Relaxed point defects in AgInS2 (Pna21)

Each is one defect in a periodic cell, named by the atoms that it adds and removes. Nearby atoms may have rearranged, and its site needn't be the most stable one. Unless it was free, the lattice is the bulk crystal's, which may come from another functional.

One interstitial F atom (Ag12FIn12S24, charge +1), loosely relaxed in r2SCAN:
49
Lattice="-7.0489 0 6.7438 0 -8.2974 6.7438 7.0489 8.2974 6.7438" pbc="T T T"
S 0.685 1.072 2.509
Ag -0.692 -0.919 3.347
S -0.45 -5.04 5.945
S -0.602 -0.983 5.901
S -4.026 0.964 5.872
S 3.065 1.007 5.864
S -0.505 3.103 5.97
S 2.942 5.167 6.026
In 0.709 -2.95 6.598
In -2.941 -1.069 6.76
Ag 0.709 1.002 6.829
Ag 4.205 3.068 6.879
S 0.862 -2.744 9.151
S -2.947 -1.063 9.247
S 3.844 -1.029 9.179
S 0.443 5.246 9.224
F -0.622 -3.761 9.271
S -6.568 -3.083 9.271
S 0.659 1.22 9.343
S -2.903 3.042 9.338
S 3.973 7.223 9.262
S -3.047 -5.403 9.356
S 4.133 3.115 9.4
Ag -4.161 -3.219 10.046
In -4.274 -7.412 10.146
Ag -0.577 -0.835 10.124
In -4.02 0.983 10.14
In 2.974 1.084 10.184
In -0.56 3.194 10.164
In 6.48 3.17 10.198
Ag 2.784 5.146 10.22
Ag 3.07 -3.161 10.251
In -0.848 -5.712 10.371
S -4.005 -3.083 12.603
S -0.492 3.17 12.635
S -0.541 -1.03 12.679
S 3.034 0.995 12.651
S -0.63 7.241 12.701
S 2.917 5.193 12.756
Ag -6.457 -7.247 13.416
In -2.895 -1.039 13.435
In 0.575 -3.084 13.488
In 4.079 -1.06 13.527
In 0.558 5.22 13.53
Ag -2.946 -5.212 13.551
Ag 0.643 1.077 13.575
Ag 4.196 3.099 13.553
S 0.441 1.05 16.119
Ag -0.838 -1.05 16.897

One interstitial F atom (Ag12FIn12S24, atomic moments summing to 0.8 μB), loosely relaxed in r2SCAN:
49
Lattice="-7.0489 0 6.7438 0 -8.2974 6.7438 7.0489 8.2974 6.7438" pbc="T T T"
S 0.586 1.084 2.601
Ag -0.617 -1.041 3.473
S -3.981 1.071 5.835
S -0.475 -5.141 5.907
S 3.007 1.038 5.858
S -0.511 3.17 5.886
S -0.719 -1.015 6.022
S 2.911 5.192 5.976
In 0.519 -3.014 6.759
Ag 0.613 1.031 6.772
Ag 4.244 3.088 6.756
In -3.17 -1.081 6.856
F -5.234 -1.114 7.656
S 3.984 -0.998 9.223
S 0.518 5.168 9.238
S 4.06 7.317 9.211
S -2.913 -5.16 9.339
S -6.548 -3.158 9.322
S 0.521 -3.125 9.251
S 0.629 1.128 9.342
S 4.173 3.078 9.308
S -2.827 -0.985 9.353
S -2.9 3.074 9.363
In -4.053 -7.229 10.109
In -0.55 -5.175 10.142
In -4.091 0.995 10.1
In 2.978 1.07 10.125
Ag 2.916 5.191 10.064
Ag 2.904 -3.14 10.169
Ag -4.143 -3.029 10.175
Ag -0.468 -0.995 10.236
In -0.555 3.14 10.202
In 6.508 3.086 10.157
S 3.008 1.007 12.608
S 3.014 5.103 12.587
S -0.673 7.274 12.606
S -4.151 -3.048 12.736
S -0.429 3.313 12.664
S -0.574 -0.989 12.781
Ag -6.414 -7.257 13.453
In 0.557 -3.077 13.504
In 4.076 -1.054 13.468
In -2.968 -1.003 13.483
Ag 0.622 1.19 13.535
Ag 4.196 3.072 13.541
Ag -2.887 -5.148 13.554
In 0.728 5.436 13.583
S 0.627 1.057 16.088
Ag -0.671 -1.051 16.815

One interstitial Al atom (Ag12AlIn12S24, charge +3), loosely relaxed in r2SCAN:
49
Lattice="-7.0489 0 6.7438 0 -8.2974 6.7438 7.0489 8.2974 6.7438" pbc="T T T"
S 0.656 1.253 2.546
Ag -0.597 -0.858 2.799
S -0.566 -5.191 5.776
S -4.087 1.077 5.815
S 3.084 1.074 5.881
S -0.602 3.106 5.933
S -0.653 -0.984 6.514
In 0.543 -3.222 6.652
In -3.216 -1.02 6.653
Ag 4.129 3.288 6.708
Ag 0.789 1.233 6.787
Al -0.708 -0.962 8.817
S -6.519 -3.068 9.22
S 0.342 -2.996 9.209
S 4.035 -1.04 9.17
S -2.958 -0.93 9.229
S -2.937 -5.209 9.28
S -2.969 3.171 9.323
S 4.115 3.199 9.252
S 0.489 5.09 9.318
S 3.987 7.308 9.262
S 0.518 0.915 9.4
In 3.217 1.096 10.039
In 6.5 3.153 10.026
In -4.162 -7.225 10.069
Ag -4.134 -3.142 10.098
Ag 2.819 -3.068 10.14
In -0.676 -5.17 10.227
In -4.096 1.16 10.182
In -0.668 3.111 10.198
Ag 2.87 5.222 10.185
Ag 1.451 -0.873 11.259
S 2.996 1.008 12.539
S -4.196 -3.073 12.635
S -0.728 -1.217 12.596
S -0.526 3.065 12.648
S 2.765 -2.977 12.692
S 2.868 5.17 12.706
S -0.643 7.216 12.677
In -3.04 -1.047 13.436
Ag -6.477 -7.29 13.471
Ag -3.007 -5.136 13.534
In 4.088 -1.018 13.531
Ag 0.522 0.858 13.453
Ag 4.153 3.11 13.506
In 0.498 5.159 13.47
In 0.426 -3.153 13.615
S 0.549 1.071 16.002
Ag -0.621 -1.032 16.88

One interstitial Al atom (Ag12AlIn12S24, charge +1), loosely relaxed in r2SCAN:
49
Lattice="-7.0489 0 6.7438 0 -8.2974 6.7438 7.0489 8.2974 6.7438" pbc="T T T"
S 0.55 1.041 2.614
Ag -0.696 -1.118 3.312
S 3.874 5.011 5.22
S -3.993 0.927 5.701
S -0.526 -5.204 5.75
S -0.641 -1.068 5.873
S 3 1.005 5.899
S -0.403 3.213 5.938
In 0.479 -3.132 6.654
In -2.976 -1.099 6.716
Ag 0.578 0.99 6.742
Ag 4.242 3.047 6.853
S 0.387 -3.108 9.137
S 3.968 7.177 9.1
S -6.504 -3.151 9.207
S -3.085 -1.112 9.191
S -2.883 2.785 9.184
S -2.827 -5.152 9.343
S 4.085 -1.017 9.306
S 0.682 0.992 9.304
S 4.026 3.181 9.349
S -0.031 5.168 9.569
Ag 2.699 -3.505 9.759
In -3.925 -7.249 9.91
In 6.425 3.132 9.999
Ag -0.716 -1.005 10.104
In -0.496 -5.16 10.207
In -4.148 0.895 10.155
In 2.999 1.088 10.196
Ag -4.169 -3.173 10.254
In -0.654 2.82 10.265
Ag 2.399 5.592 10.263
S -0.751 -1.101 12.628
S 3.311 0.817 12.622
S -0.351 2.878 12.715
S 2.975 5.11 12.665
S -4.166 -3.135 12.78
S -0.625 7.054 12.784
Ag 0.876 0.712 13.229
Ag -2.837 -5.269 13.371
In -3.012 -1.067 13.495
In 0.651 5.015 13.483
In 2.996 -1.54 13.554
Ag 4.196 3.035 13.571
Ag -6.206 -6.978 13.653
In 0.584 -2.979 13.666
S 0.716 1.191 15.854
Al -1.603 -2.076 17.636
Ag 0.591 -0.099 17.859

One interstitial Al atom (Ag12AlIn12S24, charge +2, atomic moments summing to 0.7 μB), loosely relaxed in r2SCAN:
49
Lattice="-7.0489 0 6.7438 0 -8.2974 6.7438 7.0489 8.2974 6.7438" pbc="T T T"
S 0.64 1.263 2.566
Ag -0.612 -0.849 2.877
S -0.545 -5.188 5.829
S 3.142 0.966 5.839
S -4.056 1.088 5.841
S -0.59 3.147 5.909
S 2.872 5.195 5.994
S -0.696 -1.015 6.377
In 0.57 -3.2 6.638
In -3.261 -1.076 6.554
Ag 0.853 1.249 6.648
Ag 4.188 3.141 6.744
Al -0.85 -0.908 8.692
S 4.156 -1.133 9.148
S -3.069 -0.973 9.138
S -6.483 -3.029 9.223
S 0.268 -2.887 9.179
S 0.163 1.01 9.166
S -2.924 -5.222 9.276
S 4.266 3.212 9.252
S 0.51 5.066 9.327
S 3.983 7.252 9.342
S -3.134 3.307 9.408
In 3.167 1.076 9.934
In -4.112 -7.242 10.091
Ag -4.124 -3.169 10.094
In -4.082 1.164 10.141
In 6.565 3.192 10.078
In -0.663 -5.11 10.201
In -0.796 3.168 10.163
Ag 2.886 5.085 10.191
Ag 2.64 -2.803 10.26
Ag 1.082 -0.417 11.094
S -4.16 -3.134 12.626
S 3.067 0.901 12.579
S -0.481 3.032 12.604
S -0.586 -1.183 12.735
S 2.857 5.085 12.716
S -0.637 7.191 12.729
In -2.951 -1.142 13.448
Ag -6.458 -7.303 13.48
Ag 4.144 2.998 13.495
In 0.486 5.128 13.476
In 0.557 -3.172 13.62
In 4.074 -1.088 13.588
Ag 0.683 0.988 13.607
Ag -2.94 -5.166 13.658
S 0.589 1.075 16.111
Ag -0.577 -1.067 16.929

One interstitial B atom (Ag12BIn12S24, charge +3), loosely relaxed in r2SCAN:
49
Lattice="-7.0489 0 6.7438 0 -8.2974 6.7438 7.0489 8.2974 6.7438" pbc="T T T"
S 0.692 1.072 2.58
Ag -0.723 -0.929 2.798
S -0.489 -5.05 5.818
S 3.292 1.023 5.821
S -4.099 1.055 5.791
S -0.631 3.16 5.919
S 2.916 5.143 6.09
In -3.152 -1.064 6.461
Ag 1.04 1.489 6.536
S -0.586 -0.798 6.658
In 0.604 -3.132 6.871
Ag 4.298 3.16 6.851
B -0.969 -0.16 8.369
S -2.665 -0.612 8.98
S 0.266 1.01 9.142
S -2.887 -5.323 9.229
S -6.502 -3.051 9.176
S 3.896 -1.182 9.157
S 0.454 -3.252 9.314
S -3.048 3.286 9.292
S 0.454 5.137 9.307
S 3.9 7.227 9.282
S 4.129 3.099 9.351
In -4.19 -7.266 10.052
In -4.047 1.232 10.142
In -0.757 3.17 10.133
In 6.528 3.205 10.078
In -0.615 -5.301 10.198
Ag -4.289 -3.552 10.186
In 3.49 0.928 10.2
Ag 2.804 5.102 10.221
Ag 2.73 -3.091 10.387
Ag -0.362 -1.203 10.387
S -4.192 -3.05 12.625
S 2.964 0.922 12.567
S -0.449 3.11 12.568
S 2.935 5.089 12.745
S -0.64 7.275 12.692
S -0.53 -1.074 12.813
In -2.914 -1.111 13.431
In 0.53 5.208 13.411
Ag -6.492 -7.196 13.502
Ag -3.032 -5.151 13.521
In 4.061 -1.087 13.536
Ag 4.225 2.931 13.45
In 0.564 -3.16 13.585
Ag 0.617 1.068 13.6
S 0.49 1.064 16.102
Ag -0.798 -1.067 16.887

One interstitial B atom (Ag12BIn12S24, charge +1), loosely relaxed in r2SCAN:
49
Lattice="-7.0489 0 6.7438 0 -8.2974 6.7438 7.0489 8.2974 6.7438" pbc="T T T"
S 0.831 1.082 2.685
Ag -0.5 -1.02 3.109
S -0.446 -1.157 5.671
S -0.357 -5.209 5.822
S -3.912 0.968 5.834
S -0.598 3.207 5.89
S 2.802 1.148 6.167
S 2.882 5.25 6.192
In -2.806 -1.185 6.293
In 0.619 -3.118 6.713
Ag 0.339 0.984 6.768
Ag 4.235 3.122 6.81
S -2.782 -1.366 8.783
S -6.337 -3.1 9.108
S 0.506 -3.251 9.177
S 3.942 -1.07 9.235
S -0.534 0.941 9.153
S -2.854 -5.214 9.32
S 0.433 5.182 9.294
S 4.072 7.298 9.301
S 4.311 3.179 9.36
S -3.25 3.561 9.434
B -2.178 0.195 9.502
Ag 2.837 5.183 10.039
In -4.056 -7.219 10.109
In -0.923 3.277 10.082
In -0.514 -5.293 10.152
Ag -4.029 -3.067 10.227
In 3.845 1.035 10.345
Ag -0.766 -1.54 10.409
In -3.901 1.313 10.426
Ag 2.579 -2.786 10.525
S -0.506 3.176 12.529
S 3.084 1.017 12.639
S 2.946 5.079 12.567
S -4.062 -3.02 12.707
S -0.568 7.312 12.718
S -0.637 -0.979 12.784
In 0.607 5.215 13.371
In -3.034 -0.906 13.481
Ag 0.638 1.128 13.478
Ag 4.331 3.125 13.545
Ag -6.247 -7.254 13.646
In 0.474 -3.076 13.568
In 4.141 -1.024 13.584
Ag -2.975 -5.177 13.709
S 0.644 1.084 16.03
In -0.337 3.228 16.834
Ag -0.729 -0.946 16.914

One interstitial B atom (Ag12BIn12S24, charge -1), loosely relaxed in r2SCAN:
49
Lattice="-7.0489 0 6.7438 0 -8.2974 6.7438 7.0489 8.2974 6.7438" pbc="T T T"
S 0.88 1.131 2.669
Ag -0.437 -1.001 3.059
S -0.51 -1.246 5.648
S -0.386 -5.208 5.915
S -3.865 0.98 5.9
S -0.566 3.223 5.898
S 2.883 1.161 6.045
S 2.87 5.317 6.06
In -2.871 -1.242 6.325
Ag 0.451 0.94 6.576
In 0.618 -3.129 6.796
Ag 4.176 3.215 6.821
S -2.841 -1.689 8.781
S -0.703 0.656 8.858
S -6.37 -3.193 9.197
S 0.713 -3.241 9.271
S 3.858 -0.529 9.323
B -2.31 -0.056 9.328
S 4.278 3.277 9.337
S 0.394 5.257 9.272
S 4.128 7.381 9.253
S -2.813 -5.21 9.35
S -2.776 3.494 9.603
Ag 2.828 5.271 9.93
In 2.475 1.588 10.066
In -0.264 2.93 10.088
In -4.038 -7.207 10.151
In -0.463 -5.241 10.163
In 6.555 3.128 10.161
Ag 3.1 -2.684 10.299
In -3.791 1.316 10.314
Ag -4.139 -3.219 10.396
Ag -0.611 -1.464 10.388
S 2.852 5.074 12.5
S 3.068 1.075 12.583
S -0.522 3.083 12.613
S -0.66 -0.949 12.806
S -0.571 7.236 12.762
S -4.039 -3.01 12.855
In 4.086 -0.933 13.499
Ag 4.229 3.136 13.525
In 0.556 5.123 13.457
Ag -6.278 -7.31 13.604
In 0.506 -3.023 13.56
In -3.028 -0.859 13.643
Ag 0.775 1.135 13.637
Ag -2.895 -5.179 13.875
S 0.644 1.037 16.186
Ag -0.865 -1.029 16.949

One interstitial B atom (Ag12BIn12S24, atomic moments summing to 0.6 μB), loosely relaxed in r2SCAN:
49
Lattice="-7.0489 0 6.7438 0 -8.2974 6.7438 7.0489 8.2974 6.7438" pbc="T T T"
S 0.83 1.071 2.697
Ag -0.506 -1.058 3.096
S -0.484 -1.158 5.678
S -0.371 -5.215 5.881
S -3.904 0.99 5.867
S -0.6 3.209 5.886
S 2.873 1.136 6.128
S 2.89 5.272 6.089
In -2.846 -1.179 6.341
In 0.606 -3.113 6.721
Ag 0.424 0.995 6.688
Ag 4.254 3.173 6.815
S -2.704 -1.511 8.816
S -0.563 0.881 9.075
S -6.399 -3.198 9.168
S 0.59 -3.24 9.195
S -2.83 -5.199 9.327
S 4.094 -0.809 9.305
S 4.264 3.204 9.334
S 0.489 5.104 9.274
S 4.077 7.346 9.25
B -2.198 0.103 9.456
S -3.188 3.548 9.487
In 2.829 1.238 10.044
Ag 2.908 5.212 10.043
In -4.041 -7.2 10.122
In -0.489 -5.267 10.145
In 6.571 3.111 10.141
In -0.847 3.205 10.098
Ag -4.105 -3.103 10.24
Ag 2.754 -2.606 10.38
Ag -0.533 -1.413 10.439
In -3.881 1.281 10.386
S -0.478 3.096 12.549
S 3.103 1.066 12.58
S 2.904 5.103 12.583
S -4.066 -2.999 12.732
S -0.616 -0.972 12.844
S -0.561 7.261 12.759
In 0.568 5.16 13.434
In 0.516 -3.08 13.548
In 4.1 -0.968 13.506
Ag 4.278 3.126 13.523
Ag -6.277 -7.294 13.643
In -3.011 -0.921 13.592
Ag 0.79 1.102 13.572
Ag -2.978 -5.151 13.754
S 0.657 1.046 16.108
Ag -0.587 -1.071 16.956

One interstitial B atom (Ag12BIn12S24, charge +2, atomic moments summing to 0.6 μB), loosely relaxed in r2SCAN:
49
Lattice="-7.0489 0 6.7438 0 -8.2974 6.7438 7.0489 8.2974 6.7438" pbc="T T T"
S 0.69 1.033 2.642
Ag -0.668 -1.002 2.92
S -0.461 -5.077 5.849
S 3.277 1.008 5.807
S -4.087 1.093 5.81
S -0.627 3.168 5.893
S 2.925 5.133 6.043
In -3.235 -1.062 6.495
Ag 1.031 1.437 6.493
S -0.667 -0.81 6.612
In 0.578 -3.093 6.816
Ag 4.277 3.125 6.884
B -1.092 -0.178 8.329
S -2.725 -0.765 9.042
S 0.119 1.016 9.01
S -2.848 -5.275 9.242
S -6.477 -3.128 9.222
S 4.03 -1.022 9.211
S 0.524 -3.242 9.27
S -3.083 3.282 9.309
S 0.498 5.097 9.272
S 3.947 7.249 9.309
S 4.124 3.071 9.365
In -4.145 -7.228 10.053
In 2.885 0.999 10.103
In -4.016 1.172 10.121
In 6.472 3.135 10.107
In -0.779 3.19 10.115
In -0.563 -5.266 10.172
Ag -4.184 -3.419 10.175
Ag 2.869 5.094 10.197
Ag 2.813 -2.911 10.32
Ag -0.252 -1.192 10.362
S -4.191 -2.981 12.625
S 3.03 0.924 12.61
S -0.474 3.053 12.553
S 2.897 5.078 12.747
S -0.621 7.223 12.74
S -0.534 -1.071 12.783
Ag 4.239 2.962 13.446
Ag -6.486 -7.235 13.548
Ag -3.026 -5.093 13.532
In 0.574 -3.151 13.541
In -2.899 -1.087 13.51
In 4.063 -1.099 13.542
In 0.496 5.135 13.456
Ag 0.718 1.045 13.587
S 0.544 1.06 16.096
Ag -0.661 -1.088 16.922

One interstitial N atom (Ag12In12NS24, charge -3), loosely relaxed in r2SCAN:
49
Lattice="-7.0489 0 6.7438 0 -8.2974 6.7438 7.0489 8.2974 6.7438" pbc="T T T"
S 0.203 1.095 2.797
Ag -0.891 -1.048 3.605
S -3.163 1.101 5.394
S 2.934 0.909 5.614
S -0.342 -5.244 5.88
S -0.592 3.275 6.05
S 2.909 5.089 6.012
S -0.609 -1.104 6.146
Ag 4.372 2.706 6.631
Ag 0.652 1.104 6.719
In 0.529 -3.124 6.903
In -3.012 -1.027 6.959
N -4.924 -0.342 7.642
S 3.866 7.211 9.103
S -3.036 -5.073 9.176
S 3.877 -1.08 9.207
S 0.626 1.129 9.325
S 4.182 3.004 9.255
S 0.446 5.091 9.294
S 0.508 -3.257 9.377
S -6.635 -3.042 9.372
S -3.025 2.778 9.385
S -2.589 -1.246 9.541
In -4.392 0.515 9.594
In -4.063 -7.213 9.912
In 2.961 1.028 10.131
In 6.526 3.114 10.123
Ag 2.921 -3.388 10.214
Ag -4.241 -3.031 10.222
In -0.699 3.049 10.249
Ag 2.859 5.052 10.161
In -0.82 -5.187 10.335
Ag -0.245 -1.016 10.386
S 2.915 0.963 12.599
S -0.448 3.554 12.616
S 2.992 5.175 12.675
S -4.178 -3.072 12.788
S -0.562 -0.932 12.924
Ag -5.736 -6.957 13.257
In 4.062 -1.116 13.39
In -3.022 -0.974 13.442
Ag 4.245 3.053 13.389
Ag 0.454 1.42 13.492
In 0.586 -3.031 13.58
Ag -3.106 -5.182 13.66
In 0.987 6.203 13.849
S 0.576 1.052 16.048
Ag -0.751 -1.112 16.808
S -0.731 -0.827 19.305

One interstitial N atom (Ag12In12NS24, charge -1), loosely relaxed in r2SCAN:
49
Lattice="-7.0489 0 6.7438 0 -8.2974 6.7438 7.0489 8.2974 6.7438" pbc="T T T"
S 0.451 1.092 2.557
Ag -0.698 -1.021 3.548
S 2.955 1.118 5.678
S -0.604 -5.111 5.835
S -4.148 1.075 5.838
S -0.575 3.185 5.851
S 2.908 5.209 5.911
S -0.77 -1.013 6.105
Ag 0.63 1.058 6.686
Ag 4.173 3.105 6.738
In 0.417 -3.068 6.81
In -3.119 -0.86 6.998
S 3.962 -0.909 8.772
N -3.533 -0.505 8.998
S -2.98 -5.363 9.213
S -6.573 -3.067 9.246
S 0.634 1.149 9.249
S 3.996 7.243 9.194
S 0.581 -3.248 9.262
S 4.143 3.145 9.285
S 0.548 5.171 9.255
S -2.906 3.276 9.354
In 3.031 1.011 9.93
In -4.198 1.23 9.93
In -4.148 -7.342 10.117
In -0.68 -5.17 10.112
Ag 2.984 -2.777 10.127
S -2.647 -1.501 10.056
In -0.559 3.133 10.123
In 6.49 3.147 10.1
Ag -0.168 -1.009 10.228
Ag -4.263 -3.477 10.261
Ag 2.907 5.162 10.277
S 3.04 0.976 12.439
S -0.465 3.161 12.61
S -0.67 7.228 12.58
In -2.976 -1.07 12.742
S -4.302 -3.182 12.795
S -0.461 -1.006 12.805
S 2.893 5.341 12.807
Ag 4.031 3.132 13.404
Ag -6.567 -7.254 13.506
In 0.564 -3.109 13.508
In 4.051 -1.038 13.45
In 0.525 5.254 13.5
Ag -2.915 -5.219 13.585
Ag 0.755 1.136 13.577
S 0.537 1.047 16.103
Ag -0.906 -1.123 16.737

One interstitial N atom (Ag12In12NS24, charge +1), loosely relaxed in r2SCAN:
49
Lattice="-7.0489 0 6.7438 0 -8.2974 6.7438 7.0489 8.2974 6.7438" pbc="T T T"
S 0.623 0.94 2.543
Ag -0.633 -1.135 3.526
S -0.54 3.099 5.71
S -3.986 0.991 5.847
S 3.032 1.036 5.831
S -0.535 -5.248 5.912
S 3.003 5.159 6.046
S -0.603 -1.136 6.075
Ag 0.618 1.033 6.648
In -2.989 -1.071 6.758
In 0.483 -3.212 6.852
Ag 4.284 3.022 6.863
N 0.294 -3.585 9.029
S 0.479 5.188 9.033
S -6.537 -3.171 9.245
S 4.056 -0.907 9.176
S 0.636 1.182 9.206
S -2.989 -5.201 9.287
S -3.006 -1.018 9.263
S -2.942 3.123 9.301
S 4.064 7.31 9.261
S 4.13 3.146 9.376
In -0.631 -5.353 9.972
In -0.549 3.199 10.042
In -4.117 -7.264 10.109
S 0.873 -2.554 10.081
In -4.091 1.054 10.1
In 2.953 1.106 10.122
Ag 2.773 5.25 10.128
Ag -4.182 -3.109 10.246
In 6.485 3.098 10.165
Ag 3.341 -2.971 10.334
Ag -0.719 -0.632 10.277
S -0.47 3.133 12.523
S 2.966 0.949 12.589
S -0.664 -1.018 12.723
S 2.883 5.218 12.678
S -0.614 7.194 12.669
S -4.209 -3.126 12.802
In 0.547 -3.142 13.247
In -3.058 -1.054 13.442
Ag -6.366 -7.355 13.482
Ag -2.861 -5.206 13.502
In 4.114 -1.025 13.533
Ag 4.076 3.096 13.474
In 0.544 5.166 13.507
Ag 0.622 1.077 13.593
S 0.566 1.034 16.112
Ag -0.648 -1.136 16.887

One interstitial N atom (Ag12In12NS24, charge -2, atomic moments summing to 0.8 μB), loosely relaxed in r2SCAN:
49
Lattice="-7.0489 0 6.7438 0 -8.2974 6.7438 7.0489 8.2974 6.7438" pbc="T T T"
S 0.301 1.187 2.686
Ag -0.807 -0.969 3.51
S 2.952 0.908 5.619
S -3.815 1.104 5.633
S -0.37 -5.229 5.915
S -0.568 3.251 5.919
S 2.922 5.124 5.99
S -0.68 -1.015 6.06
Ag 4.34 2.786 6.641
Ag 0.664 1.123 6.727
In 0.501 -3.05 6.793
In -3.066 -1.061 6.932
N -4.98 -0.608 7.865
S 3.914 7.25 9.14
S -3.003 -5.109 9.21
S 3.931 -1.061 9.209
S 4.188 3.022 9.247
S 0.583 -3.141 9.28
S 0.652 1.173 9.302
S 0.438 5.123 9.253
S -6.617 -3.081 9.441
S -2.985 2.776 9.372
S -2.549 -1.274 9.476
In -4.299 0.504 9.721
In -4.068 -7.211 9.967
In 2.984 1.041 10.117
Ag 2.848 5.078 10.1
In -0.715 -5.045 10.19
Ag 2.983 -3.359 10.175
Ag -4.183 -3.057 10.237
In -0.664 3.09 10.244
In 6.512 3.078 10.162
Ag -0.222 -0.96 10.358
S 2.938 0.972 12.588
S -0.429 3.559 12.638
S 2.999 5.154 12.621
S -4.171 -3.072 12.788
S -0.56 -0.939 12.876
In 4.072 -1.083 13.412
In -3.003 -0.991 13.449
Ag 4.235 3.06 13.404
In 0.577 -3.046 13.536
Ag 0.47 1.395 13.458
Ag -6.079 -7.256 13.619
Ag -2.949 -5.158 13.642
In 0.932 5.918 13.832
S 0.588 1.071 16.013
Ag -0.692 -1.045 16.819
S -0.673 -0.877 19.347

One interstitial N atom (Ag12In12NS24, atomic moments summing to 0.7 μB), loosely relaxed in r2SCAN:
49
Lattice="-7.0489 0 6.7438 0 -8.2974 6.7438 7.0489 8.2974 6.7438" pbc="T T T"
S 0.495 1.052 2.541
Ag -0.73 -1.029 3.516
S 2.961 1.108 5.694
S -0.59 -5.119 5.814
S -4.125 1.082 5.838
S -0.554 3.186 5.828
S 2.902 5.228 5.908
S -0.724 -0.993 6.066
In 0.44 -3.072 6.732
Ag 0.637 1.095 6.732
Ag 4.155 3.128 6.734
In -3.074 -0.882 6.895
S 3.966 -0.919 8.883
N -3.288 -0.435 8.979
S -2.962 -5.315 9.237
S 0.567 -3.261 9.193
S -6.63 -3.092 9.223
S 0.535 5.147 9.248
S 3.978 7.264 9.201
S 0.567 1.084 9.281
S 4.081 3.148 9.281
S -2.922 3.269 9.315
S -2.686 -1.521 10.038
In 2.968 1.034 9.968
In -4.184 1.246 9.959
In -4.15 -7.309 10.108
In -0.647 -5.204 10.095
Ag 2.921 -2.838 10.131
In -0.58 3.12 10.116
In 6.429 3.116 10.078
Ag -4.351 -3.46 10.223
Ag -0.131 -1.133 10.291
Ag 2.887 5.197 10.296
S 3.033 0.993 12.462
S -0.487 3.153 12.6
S -0.67 7.243 12.594
S -4.255 -3.139 12.727
S -0.497 -1.001 12.793
S 2.893 5.325 12.836
In -2.987 -1.021 13.015
Ag 4.063 3.118 13.431
Ag -6.545 -7.24 13.479
Ag -2.899 -5.192 13.544
In 0.567 -3.112 13.509
In 4.051 -1.027 13.456
In 0.498 5.246 13.476
Ag 0.752 1.143 13.573
S 0.537 1.052 16.091
Ag -0.837 -1.117 16.766
